Relaxed surfaces of Mo5Mn (P4/mmm)

Miller indices refer to the conventional cell with roughly a = 3.1 Å, c = 9.3 Å. A slab's termination, or an adsorbate's site, needn't be the most stable one. Unless it was free, the lattice is the bulk crystal's, which may come from another functional.

A (001) slab (2 Mn and 10 Mo atoms, net moment 4.5 μB), relaxed in r2SCAN with the first 6 atoms held:
12
Lattice="3.1467 0 0 0 3.1467 0 0 0 31.5481" pbc="T T F"
Mo 0 0 11.912
Mo 1.573 1.573 13.496
Mo 0 0 15.015
Mn 1.573 1.573 16.533
Mo 0 0 18.051
Mo 1.573 1.573 19.57
Mn 1.573 1.573 7.249
Mo 0 0 8.791
Mo 1.573 1.573 10.333
Mo 0 0 21.148
Mo 1.573 1.573 22.765
Mo 0 0 24.156

A (001) slab (4 Mn and 20 Mo atoms, net moment 10.9 μB), relaxed in r2SCAN:
24
Lattice="3.1467 0 0 0 6.2933 0 0 0 33.0663" pbc="T T F"
Mn 1.573 4.72 7.387
Mo 0 0.083 8.84
Mo 0 3.064 8.84
Mo 1.573 1.573 10.339
Mo 1.573 4.72 10.317
Mo 0 3.149 11.911
Mo 0 6.291 11.911
Mo 1.573 1.573 13.498
Mo 1.573 4.72 13.489
Mo 0 0.002 15.016
Mo 0 3.145 15.016
Mn 1.573 1.573 16.54
Mn 1.573 4.72 16.526
Mo 0 3.148 18.05
Mo 0 6.292 18.05
Mo 1.573 1.573 19.577
Mo 1.573 4.72 19.569
Mo 0 0.002 21.155
Mo 0 3.145 21.155
Mo 1.573 1.573 22.75
Mo 1.573 4.72 22.727
Mo 0 3.23 24.226
Mo 0 6.21 24.226
Mn 1.573 1.573 25.679

A (110) slab (5 Mn and 25 Mo atoms, net moment 10.7 μB), relaxed in r2SCAN:
30
Lattice="4.4501 0 0 0 9.2431 0 0 0 23.4801" pbc="T T F"
Mo 2.225 3.052 7.335
Mo 2.225 6.191 7.335
Mo 2.225 0 7.377
Mo 0 1.572 7.383
Mn 0 4.622 7.351
Mo 0 7.671 7.383
Mo 0 0 9.494
Mo 2.225 1.586 9.513
Mo 0 3.083 9.498
Mn 2.225 4.622 9.496
Mo 0 6.161 9.498
Mo 2.225 7.658 9.513
Mo 2.225 0 11.74
Mo 0 1.586 11.74
Mo 2.225 3.107 11.74
Mn 0 4.622 11.74
Mo 2.225 6.136 11.74
Mo 0 7.657 11.74
Mo 0 0 13.987
Mo 2.225 1.586 13.967
Mo 0 3.083 13.983
Mn 2.225 4.622 13.984
Mo 0 6.161 13.983
Mo 2.225 7.658 13.967
Mo 2.225 0 16.103
Mo 0 1.572 16.097
Mo 2.225 3.052 16.145
Mn 0 4.622 16.129
Mo 2.225 6.191 16.145
Mo 0 7.671 16.097

A (103) slab (5 Mn and 25 Mo atoms, net moment 12 μB), relaxed in r2SCAN:
30
Lattice="3.1467 0 0 0 13.2117 0 0 0 23.4487" pbc="T T F"
Mn 1.573 2.022 7.346
Mo 0 4.364 7.359
Mo 1.573 6.495 7.388
Mo 0 8.704 7.419
Mo 1.573 10.972 7.395
Mo 0 12.972 7.352
Mo 0 2.027 9.501
Mo 1.573 4.234 9.468
Mo 0 6.465 9.523
Mo 0 10.891 9.525
Mn 1.573 13.07 9.533
Mo 1.573 8.705 9.559
Mo 1.573 1.994 11.682
Mo 0 4.218 11.724
Mo 0 8.639 11.744
Mn 1.573 10.824 11.724
Mo 0 13.009 11.705
Mo 1.573 6.442 11.767
Mo 0 1.971 13.926
Mo 0 6.41 13.948
Mn 1.573 8.578 13.915
Mo 0 10.758 13.923
Mo 1.573 12.943 13.889
Mo 1.573 4.203 13.981
Mo 0 12.944 16.029
Mo 1.573 1.942 16.06
Mo 0 4.072 16.09
Mn 1.573 6.414 16.102
Mo 0 8.676 16.097
Mo 1.573 10.676 16.054

A (213) slab (8 Mn and 40 Mo atoms, net moment 17.2 μB), relaxed in r2SCAN:
48
Lattice="7.0362 0 0 -1.4072 10.1616 0 0 0 23.5768" pbc="T T F"
Mn 0.595 6.265 7.428
Mo 1.351 1.161 7.502
Mo 3.491 2.874 7.481
Mo 5.561 4.513 7.463
Mo 2.787 7.94 7.513
Mo 4.877 9.581 7.499
Mo 2.802 5.155 8.539
Mo 3.494 0.004 8.571
Mo 5.607 1.735 8.566
Mo 0.656 3.485 8.563
Mn 4.969 6.827 8.629
Mo 0.011 8.552 8.552
Mo 0.737 0.634 9.892
Mo 2.851 2.372 9.851
Mo 4.944 4.092 9.858
Mo 0.029 5.763 9.875
Mn 2.14 7.427 9.878
Mo 4.263 9.11 9.85
Mo 4.925 1.198 11.145
Mo 0.006 2.926 11.117
Mo 2.121 4.659 11.094
Mo 4.222 6.332 11.131
Mn -0.686 8.005 11.124
Mo 1.422 9.683 11.12
Mo 0 0.099 12.446
Mo -0.704 5.233 12.432
Mo 2.101 1.772 12.483
Mo 4.216 3.505 12.46
Mo 1.392 6.91 12.457
Mn 3.5 8.588 12.452
Mo 4.193 0.668 13.701
Mo 6.314 2.339 13.719
Mo 1.371 4.059 13.726
Mo 3.485 5.797 13.684
Mo 5.588 7.483 13.727
Mn 0.674 9.165 13.699
Mn 4.882 9.765 14.948
Mo 1.42 1.276 15.038
Mo 3.565 2.946 15.013
Mo 5.651 4.696 15.01
Mo 0.728 6.427 15.006
Mo 2.803 8.04 15.025
Mn 3.627 0.166 16.149
Mo 5.697 1.918 16.114
Mo 0.731 3.557 16.095
Mo 2.871 5.271 16.075
Mo 4.974 7.012 16.077
Mo 0.028 8.653 16.064

A (102) slab (8 Mn and 40 Mo atoms, net moment 22 μB), relaxed in r2SCAN:
48
Lattice="3.1467 0 0 0 22.3644 0 0 0 24.9841" pbc="T T F"
Mn 1.573 2.783 7.358
Mo 0 0.584 7.731
Mo 0 12.167 8.13
Mo 1.573 21.002 8.143
Mo 1.573 10.003 8.398
Mo 0 18.724 8.598
Mo 0 7.723 8.713
Mo 1.573 5.546 9.031
Mo 1.573 16.602 9.022
Mo 0 3.374 9.391
Mo 0 14.335 9.426
Mn 1.573 1.188 9.857
Mn 1.573 12.3 10.206
Mo 0 21.34 10.222
Mo 0 10.217 10.424
Mo 1.573 19.183 10.671
Mo 1.573 8.058 10.844
Mo 0 16.967 11.12
Mo 0 5.874 11.181
Mo 1.573 3.692 11.566
Mo 1.573 14.835 11.629
Mo 0 1.555 11.982
Mo 0 12.749 12.202
Mn 1.573 21.779 12.354
Mn 1.573 10.553 12.63
Mo 0 19.583 12.782
Mo 0 8.413 13.002
Mo 1.573 6.276 13.418
Mo 1.573 17.497 13.355
Mo 0 4.094 13.803
Mo 0 15.366 13.864
Mo 1.573 1.91 14.14
Mo 1.573 13.149 14.313
Mo 0 22.116 14.56
Mo 0 10.992 14.762
Mn 1.573 20.032 14.778
Mn 1.573 8.78 15.127
Mo 0 6.594 15.593
Mo 0 17.997 15.558
Mo 1.573 4.421 15.953
Mo 1.573 15.73 15.962
Mo 0 2.245 16.271
Mo 0 13.609 16.386
Mo 1.573 22.329 16.586
Mo 1.573 11.331 16.841
Mo 0 20.165 16.854
Mo 0 9.384 17.253
Mn 1.573 7.185 17.626

A (116) slab (9 Mn and 45 Mo atoms, net moment 20.7 μB), relaxed in r2SCAN:
54
Lattice="4.4501 0 0 0 16.2377 0 0 0 24.7849" pbc="T T F"
Mn 0 0.639 7.355
Mo 0 3.495 7.466
Mo 0 6.139 7.497
Mo 0 8.882 7.52
Mo 0 11.58 7.507
Mo 0 14.118 7.495
Mo 2.225 1.689 8.537
Mn 2.225 15.205 8.534
Mo 2.225 4.361 8.581
Mo 2.225 7.056 8.576
Mo 2.225 9.784 8.626
Mo 2.225 12.458 8.585
Mo 0 2.557 9.814
Mo 0 10.74 9.849
Mo 0 16.094 9.839
Mo 0 5.307 9.863
Mo 0 8.032 9.911
Mn 0 13.437 9.854
Mo 2.225 0.726 11.066
Mo 2.225 3.452 11.133
Mo 2.225 8.87 11.125
Mn 2.225 11.567 11.117
Mo 2.225 14.248 11.073
Mo 2.225 6.18 11.17
Mo 0 12.421 12.339
Mo 0 15.116 12.331
Mo 0 1.603 12.392
Mo 0 7.022 12.446
Mn 0 9.722 12.392
Mo 0 4.327 12.454
Mo 2.225 13.264 13.614
Mo 2.225 2.479 13.719
Mo 2.225 5.195 13.712
Mn 2.225 7.876 13.667
Mo 2.225 10.574 13.66
Mo 2.225 15.991 13.652
Mo 0 3.349 14.946
Mn 0 6.006 14.931
Mo 0 8.703 14.936
Mo 0 11.412 14.874
Mo 0 14.136 14.922
Mo 0 0.649 14.971
Mo 2.225 1.517 16.248
Mo 2.225 6.985 16.2
Mo 2.225 9.66 16.159
Mo 2.225 12.387 16.209
Mo 2.225 15.083 16.204
Mn 2.225 4.239 16.251
Mo 0 5.325 17.29
Mo 0 7.863 17.278
Mo 0 10.561 17.265
Mo 0 13.305 17.288
Mo 0 15.948 17.319
Mn 0 2.567 17.43

A (101) slab (4 Mn and 20 Mo atoms, net moment 9.5 μB), relaxed in r2SCAN with the first 8 atoms held:
24
Lattice="3.1467 0 0 0 9.7641 0 0 0 25.5164" pbc="T T F"
Mo 1.573 6.743 11.248
Mo 0 1.924 11.269
Mo 0 4.798 12.247
Mo 1.573 9.743 12.269
Mn 1.573 2.854 13.248
Mo 0 7.736 13.248
Mo 0 0.91 14.248
Mo 1.573 5.729 14.226
Mn 1.573 4.82 7.396
Mo 0 9.716 7.485
Mo 0 2.809 8.275
Mo 1.573 7.836 8.283
Mo 0 5.862 9.23
Mo 1.573 0.989 9.298
Mn 1.573 3.882 10.242
Mo 0 8.737 10.281
Mo 0 3.808 15.239
Mo 1.573 8.729 15.223
Mn 1.573 1.819 16.146
Mo 0 6.735 16.265
Mo 1.573 4.631 17.245
Mo 0 9.65 17.265
Mo 0 2.876 18.013
Mo 1.573 7.88 18.055

A (112) slab (6 Mn and 30 Mo atoms, net moment 12.9 μB), relaxed in r2SCAN:
36
Lattice="4.4501 0 0 0 10.2586 0 0 0 25.9786" pbc="T T F"
Mo 0 5.982 7.525
Mo 0 0.865 7.57
Mn 2.225 2.181 8.13
Mo 2.225 7.311 8.109
Mo 0 3.642 8.656
Mo 0 8.826 8.669
Mo 2.225 10.117 9.229
Mo 2.225 4.953 9.273
Mn 0 1.29 9.983
Mo 0 6.4 9.958
Mo 2.225 2.616 10.652
Mo 2.225 7.802 10.654
Mo 0 4.009 11.272
Mo 0 9.198 11.279
Mn 2.225 0.279 11.988
Mo 2.225 5.421 11.977
Mo 0 1.671 12.651
Mo 0 6.867 12.686
Mo 2.225 3.033 13.292
Mo 2.225 8.229 13.327
Mo 0 4.479 14.002
Mn 0 9.621 13.99
Mo 2.225 0.702 14.699
Mo 2.225 5.891 14.706
Mo 0 2.098 15.325
Mo 0 7.284 15.326
Mo 2.225 3.5 16.021
Mn 2.225 8.61 15.995
Mo 0 4.947 16.706
Mo 0 10.042 16.749
Mo 2.225 1.074 17.31
Mo 2.225 6.258 17.323
Mn 0 7.719 17.848
Mo 0 2.589 17.87
Mo 2.225 9.035 18.409
Mo 2.225 3.918 18.453

A (111) slab (10 Mn and 50 Mo atoms, net moment 21.6 μB), relaxed in r2SCAN with the first 22 atoms held:
60
Lattice="4.4501 0 0 0 19.0143 0 0 0 25.3962" pbc="T T F"
Mo 2.225 6.404 10.875
Mo 0 15.912 10.875
Mo 0 7.945 11.246
Mo 2.225 17.452 11.246
Mo 2.225 9.485 11.616
Mo 0 18.993 11.616
Mo 2.225 1.455 11.972
Mo 0 10.962 11.972
Mn 0 2.931 12.327
Mn 2.225 12.438 12.327
Mo 2.225 4.407 12.683
Mo 0 13.914 12.683
Mo 0 5.884 13.038
Mo 2.225 15.391 13.038
Mo 2.225 7.424 13.409
Mo 0 16.931 13.409
Mo 0 8.965 13.78
Mo 2.225 18.472 13.78
Mo 0 0.934 14.135
Mo 2.225 10.441 14.135
Mn 2.225 2.41 14.49
Mn 0 11.917 14.49
Mo 0 1.062 7.53
Mo 2.225 2.447 7.784
Mo 0 12.054 7.914
Mn 0 4.029 8.065
Mn 2.225 13.485 8.159
Mo 2.225 5.514 8.441
Mo 0 15.031 8.459
Mo 0 6.965 8.832
Mo 2.225 16.447 8.803
Mo 0 18 9.108
Mo 2.225 8.475 9.16
Mo 2.225 0.486 9.423
Mo 0 10.035 9.473
Mo 0 1.98 9.801
Mo 2.225 11.444 9.759
Mn 2.225 3.463 10.137
Mn 0 12.985 10.161
Mo 0 4.965 10.529
Mo 2.225 14.444 10.521
Mo 0 3.889 14.868
Mo 2.225 13.419 14.87
Mo 2.225 5.358 15.202
Mo 0 14.867 15.204
Mo 0 6.89 15.597
Mo 2.225 16.438 15.643
Mo 2.225 8.449 15.95
Mo 0 17.913 15.887
Mo 2.225 0.351 16.248
Mo 0 9.854 16.306
Mn 0 1.848 16.556
Mn 2.225 11.402 16.569
Mo 2.225 3.401 16.975
Mo 0 12.872 16.963
Mo 2.225 14.34 17.235
Mo 0 4.786 17.26
Mo 0 15.789 17.517
Mo 2.225 6.367 17.566
Mo 0 7.808 17.889

A (113) slab (12 Mn and 60 Mo atoms, net moment 29.5 μB), relaxed in r2SCAN:
72
Lattice="8.9001 0 0 2.225 11.4014 0 0 0 25.4545" pbc="T T F"
Mn 2.226 1.089 7.433
Mo 4.452 4.906 7.579
Mo 8.898 4.91 7.565
Mo 4.506 2.38 8.327
Mo 8.845 2.381 8.336
Mo 4.45 9.899 8.321
Mo 2.221 6.14 8.36
Mo 6.679 6.121 8.369
Mo 8.901 10.197 8.556
Mo 2.221 3.594 9.094
Mo 6.676 3.609 9.133
Mo 8.898 7.539 9.135
Mo 4.453 7.497 9.182
Mn 2.419 11.188 9.175
Mn 6.482 11.19 9.172
Mo 6.673 0.934 9.816
Mo 2.187 8.693 9.925
Mo 6.716 8.698 9.926
Mo 2.226 1.088 10.016
Mo 4.447 4.897 10.015
Mo 8.903 4.908 10.007
Mo 4.454 2.314 10.879
Mo 8.895 2.314 10.873
Mo 2.224 6.168 10.936
Mo 6.676 6.171 10.945
Mn 4.448 9.947 10.902
Mn 8.905 9.919 11.017
Mo 2.223 3.596 11.821
Mo 6.677 3.565 11.808
Mo 4.449 7.418 11.815
Mo 8.901 7.418 11.766
Mo 2.21 11.172 11.796
Mo 6.69 11.165 11.791
Mo 2.224 0.994 12.678
Mo 6.675 0.997 12.669
Mn 2.217 8.633 12.729
Mn 6.683 8.637 12.725
Mo 4.451 4.875 12.776
Mo 8.901 4.871 12.785
Mo 4.452 2.272 13.633
Mo 8.898 2.303 13.646
Mo 4.451 9.851 13.639
Mo 2.21 6.104 13.664
Mo 6.69 6.097 13.658
Mo 8.899 9.852 13.688
Mn 8.895 7.351 14.437
Mo 2.224 11.098 14.509
Mo 6.677 11.102 14.519
Mo 2.222 3.554 14.576
Mo 6.68 3.554 14.581
Mn 4.452 7.323 14.552
Mo 2.228 0.971 15.439
Mo 6.672 0.96 15.447
Mo 4.449 4.78 15.438
Mo 2.185 8.572 15.529
Mo 6.713 8.577 15.53
Mo 8.902 4.934 15.638
Mo 8.899 2.26 16.322
Mn 2.418 6.08 16.283
Mn 6.481 6.081 16.28
Mo 8.902 9.731 16.32
Mo 4.448 9.773 16.273
Mo 4.454 2.274 16.361
Mo 8.899 7.072 16.898
Mo 2.169 3.488 17.127
Mo 6.73 3.487 17.119
Mo 4.45 7.37 17.133
Mo 2.221 11.149 17.086
Mo 6.679 11.129 17.094
Mo 2.223 0.962 17.875
Mo 6.677 0.958 17.889
Mn 4.449 4.779 18.022

A (203) slab (16 Mn and 80 Mo atoms, net moment 41.1 μB), relaxed in r2SCAN:
96
Lattice="3.1467 0 0 0 41.5141 0 0 0 25.7897" pbc="T T F"
Mo 0 13.622 7.455
Mo 0 41.255 7.563
Mo 0 34.879 7.77
Mo 1.573 18.334 7.941
Mo 1.573 11.818 8.004
Mn 1.573 25.531 8.015
Mn 1.573 4.671 8.104
Mo 1.573 39.33 8.123
Mo 1.573 32.766 8.275
Mo 0 16.493 8.53
Mo 0 23.384 8.603
Mo 0 2.553 8.702
Mo 0 9.633 8.778
Mo 0 30.55 8.833
Mo 0 37.148 8.824
Mo 1.573 21.489 9.184
Mo 1.573 7.585 9.387
Mo 1.573 28.445 9.382
Mo 1.573 0.592 9.463
Mn 1.573 14.44 9.453
Mo 0 19.272 9.844
Mn 1.573 35.233 9.833
Mo 0 5.493 10.044
Mo 0 26.326 9.977
Mo 0 12.368 10.095
Mo 0 39.959 10.212
Mo 0 33.201 10.277
Mo 1.573 17.148 10.658
Mn 1.573 24.209 10.666
Mn 1.573 3.382 10.774
Mo 1.573 10.328 10.83
Mo 1.573 31.126 10.931
Mo 1.573 37.899 10.951
Mo 0 22.064 11.254
Mo 0 15.105 11.434
Mo 0 1.285 11.527
Mo 0 8.213 11.486
Mo 0 29.004 11.494
Mo 0 35.883 11.772
Mo 1.573 19.996 11.971
Mo 1.573 26.89 12.107
Mo 1.573 6.103 12.156
Mn 1.573 13.031 12.224
Mo 1.573 40.757 12.308
Mn 1.573 33.784 12.456
Mo 0 17.896 12.726
Mo 0 24.826 12.749
Mo 0 4.049 12.872
Mo 0 10.984 12.918
Mo 0 31.721 13.041
Mo 0 38.651 13.063
Mn 1.573 22.763 13.334
Mo 1.573 15.79 13.481
Mn 1.573 2.002 13.565
Mo 1.573 8.93 13.633
Mo 1.573 29.657 13.683
Mo 1.573 36.551 13.818
Mo 0 20.664 14.018
Mo 0 6.82 14.304
Mo 0 13.747 14.262
Mo 0 27.543 14.295
Mo 0 41.442 14.356
Mo 0 34.483 14.536
Mo 1.573 18.648 14.839
Mo 1.573 25.421 14.859
Mo 1.573 4.705 14.96
Mn 1.573 11.65 15.016
Mn 1.573 32.338 15.124
Mo 1.573 39.399 15.131
Mo 0 23.346 15.513
Mo 0 16.588 15.578
Mo 0 2.665 15.695
Mo 0 9.54 15.746
Mo 0 30.221 15.812
Mo 0 37.275 15.946
Mn 1.573 21.314 15.956
Mn 1.573 0.593 16.337
Mo 1.573 14.441 16.327
Mo 1.573 7.447 16.403
Mo 1.573 28.102 16.408
Mo 1.573 35.058 16.605
Mo 0 5.4 17.012
Mo 0 19.399 16.966
Mo 0 25.997 16.957
Mo 0 12.48 17.088
Mo 0 33.163 17.187
Mo 0 40.054 17.26
Mo 1.573 23.781 17.515
Mn 1.573 10.362 17.685
Mo 1.573 17.217 17.666
Mo 1.573 3.215 17.786
Mn 1.573 31.016 17.775
Mo 1.573 38.213 17.849
Mo 0 21.668 18.02
Mo 0 15.292 18.227
Mo 0 1.411 18.335

A (210) slab (16 Mn and 80 Mo atoms, net moment 40.6 μB), relaxed in r2SCAN:
96
Lattice="9.2431 0 0 0 14.0723 0 0 0 25.8379" pbc="T T F"
Mo 0 13.978 7.533
Mo 3.166 0.352 7.556
Mo 6.077 0.352 7.556
Mn 4.622 4.957 7.956
Mn 4.622 12.047 7.999
Mo 1.577 12.006 8.101
Mo 7.666 12.006 8.101
Mo 1.612 4.781 8.155
Mo 7.631 4.781 8.155
Mo 3.142 2.734 8.639
Mo 6.101 2.734 8.639
Mo 0 2.862 8.72
Mo 3.035 9.907 8.741
Mo 6.208 9.907 8.741
Mo 0 9.888 8.758
Mo 1.555 0.712 9.429
Mo 7.689 0.712 9.429
Mo 1.584 7.788 9.424
Mn 4.622 7.77 9.379
Mo 7.659 7.788 9.424
Mn 4.622 0.608 9.568
Mo 0 5.639 10.033
Mo 3.052 5.626 10.024
Mo 6.191 5.626 10.024
Mo 0 12.613 10.137
Mo 3.069 12.671 10.089
Mo 6.174 12.671 10.089
Mo 1.578 3.511 10.835
Mn 4.622 3.538 10.796
Mo 7.666 3.511 10.835
Mo 1.587 10.538 10.815
Mn 4.622 10.541 10.809
Mo 7.656 10.538 10.815
Mo 0 1.404 11.523
Mo 3.093 1.426 11.519
Mo 6.15 1.426 11.519
Mo 0 8.425 11.484
Mo 3.083 8.424 11.486
Mo 6.161 8.424 11.486
Mo 1.582 6.32 12.209
Mo 7.661 6.32 12.209
Mn 4.622 6.356 12.192
Mo 1.58 13.358 12.222
Mn 4.622 13.367 12.231
Mo 7.663 13.358 12.222
Mo 0 4.24 12.889
Mo 3.105 4.242 12.917
Mo 6.138 4.242 12.917
Mo 0 11.24 12.949
Mo 3.105 11.238 12.921
Mo 6.138 11.238 12.921
Mo 1.58 2.122 13.616
Mn 4.622 2.112 13.606
Mo 7.663 2.122 13.616
Mn 4.622 9.124 13.645
Mo 1.582 9.16 13.628
Mo 7.661 9.16 13.628
Mo 0 0.003 14.315
Mo 3.093 14.054 14.319
Mo 6.15 14.054 14.319
Mo 0 7.055 14.354
Mo 3.083 7.056 14.352
Mo 6.161 7.056 14.352
Mo 1.587 4.942 15.023
Mn 4.622 4.939 15.029
Mo 7.656 4.942 15.023
Mn 4.622 11.942 15.042
Mo 1.578 11.969 15.003
Mo 7.666 11.969 15.003
Mo 3.069 2.808 15.749
Mo 6.174 2.808 15.749
Mo 0 2.867 15.701
Mo 0 9.841 15.805
Mo 3.052 9.854 15.813
Mo 6.191 9.854 15.813
Mn 4.622 0.799 16.27
Mo 1.555 0.695 16.409
Mo 7.689 0.695 16.409
Mo 1.584 7.692 16.414
Mo 7.659 7.692 16.414
Mn 4.622 7.709 16.459
Mo 0 5.591 17.08
Mo 3.035 5.572 17.096
Mo 6.208 5.572 17.096
Mo 0 12.617 17.118
Mo 3.142 12.745 17.199
Mo 6.101 12.745 17.199
Mo 1.577 3.473 17.737
Mo 7.666 3.473 17.737
Mo 1.612 10.699 17.683
Mo 7.631 10.699 17.683
Mn 4.622 3.432 17.839
Mn 4.622 10.522 17.882
Mo 3.166 1.056 18.282
Mo 6.077 1.056 18.282
Mo 0 1.501 18.304

A (201) slab (14 Mn and 70 Mo atoms, net moment 37 μB), relaxed in r2SCAN:
84
Lattice="6.2933 0 0 0 18.7522 0 0 0 25.4372" pbc="T T F"
Mo 0 0.054 7.581
Mo 1.574 10.822 7.781
Mo 4.72 10.822 7.781
Mo 0 3.379 8.02
Mo 3.147 3.404 8.044
Mn 1.587 13.932 8.034
Mn 4.707 13.932 8.034
Mo 0 5.702 8.401
Mo 3.147 5.732 8.403
Mo 1.526 16.998 8.647
Mo 4.768 16.998 8.647
Mo 0 9.078 8.849
Mo 3.147 9.072 8.837
Mo 1.541 1.36 9.086
Mo 4.753 1.36 9.086
Mo 0 12.106 9.284
Mo 3.147 12.096 9.293
Mo 3.147 15.234 9.789
Mo 0 15.259 9.766
Mn 1.575 4.249 9.899
Mn 4.718 4.249 9.899
Mo 1.57 7.24 10.058
Mo 4.724 7.24 10.058
Mo 0 18.223 10.431
Mo 3.147 18.248 10.352
Mo 1.572 10.366 10.687
Mo 4.722 10.366 10.687
Mo 0 2.473 10.915
Mo 3.147 2.506 10.952
Mn 1.58 13.393 11.142
Mn 4.714 13.393 11.142
Mo 0 5.548 11.445
Mo 3.147 5.563 11.452
Mo 1.576 16.385 11.68
Mo 4.717 16.385 11.68
Mo 0 8.564 11.942
Mo 3.147 8.57 11.915
Mo 1.577 0.734 12.21
Mo 4.716 0.734 12.21
Mo 0 11.626 12.46
Mo 3.147 11.622 12.484
Mn 1.573 3.764 12.719
Mn 4.72 3.764 12.719
Mo 0 14.659 12.953
Mo 3.147 14.654 12.977
Mo 1.569 6.794 13.227
Mo 4.724 6.794 13.227
Mo 0 17.71 13.522
Mo 3.147 17.717 13.496
Mo 1.571 9.895 13.757
Mo 4.723 9.895 13.757
Mo 0 1.965 13.985
Mo 3.147 1.98 13.992
Mn 1.567 12.887 14.295
Mn 4.726 12.887 14.295
Mo 0 5.022 14.486
Mo 3.147 5.055 14.522
Mo 1.575 15.914 14.751
Mo 4.718 15.914 14.751
Mo 3.147 8.057 15.006
Mo 0 8.032 15.085
Mo 1.577 0.288 15.379
Mo 4.716 0.288 15.379
Mn 1.571 3.279 15.538
Mn 4.722 3.279 15.538
Mo 0 11.047 15.648
Mo 3.147 11.021 15.671
Mo 0 14.184 16.144
Mo 3.147 14.174 16.153
Mo 1.606 6.168 16.352
Mo 4.687 6.168 16.352
Mo 0 17.208 16.6
Mo 3.147 17.202 16.588
Mo 1.621 9.282 16.79
Mo 4.672 9.282 16.79
Mo 0 1.796 17.035
Mo 3.147 1.827 17.037
Mo 0 4.124 17.393
Mo 3.147 4.149 17.417
Mn 1.56 12.348 17.403
Mn 4.733 12.348 17.403
Mo 1.573 15.458 17.656
Mo 4.72 15.458 17.656
Mo 3.147 7.474 17.857
